Relaxed structures: Fm-3m Pd(100) on Fm-3m LuS(100)

2 cells of Pd(100) on 1 of LuS(100), with [010] along [011]; the film is strained by −3.1% and −3.1% in the plane and +4.5% along its normal. The learned potential PET-MAD placed the film on the substrate, for up to three pairs of terminations. DFT then relaxed up to 6 Å on each side of the interface, with the rest of the substrate held and the rest of the film rigid, and the same atoms of each slab alone.

The interface (Lu5Pd12S5), relaxed in r2SCAN+rVV10:
22
Lattice="3.7756 0 0 0 3.7756 0 0 0 38.4" pbc="T T F"
S 1.89 1.886 7.265
Lu 0.002 3.773 7.586
S 0 0.001 10.149
Lu 1.888 1.888 10.088
Lu 0 0 12.784
S 1.888 1.888 12.784
Lu 1.881 1.886 15.444
S 3.769 3.774 15.476
S 1.867 1.883 18.026
Lu 3.753 3.77 19.004
Pd 3.741 1.881 21.077
Pd 1.854 3.769 21.077
Pd 1.852 1.881 23.135
Pd 3.74 3.769 23.153
Pd 3.739 1.881 25.192
Pd 1.851 3.769 25.192
Pd 1.851 1.881 27.234
Pd 3.738 3.768 27.234
Pd 3.734 1.875 29.261
Pd 1.846 3.762 29.261
Pd 1.845 1.875 31.279
Pd 3.733 3.763 31.279

The strained slab of Fm-3m Pd(100) alone (Pd12), relaxed in r2SCAN+rVV10:
12
Lattice="3.7756 0 0 0 3.7756 0 0 0 24" pbc="T T F"
Pd 3.734 1.882 6.875
Pd 1.847 3.77 6.874
Pd 1.847 1.882 8.908
Pd 3.734 3.77 8.908
Pd 3.734 1.883 10.963
Pd 1.847 3.771 10.964
Pd 1.846 1.882 13.006
Pd 3.734 3.77 13.006
Pd 3.729 1.876 15.033
Pd 1.841 3.764 15.033
Pd 1.841 1.877 17.052
Pd 3.728 3.764 17.052
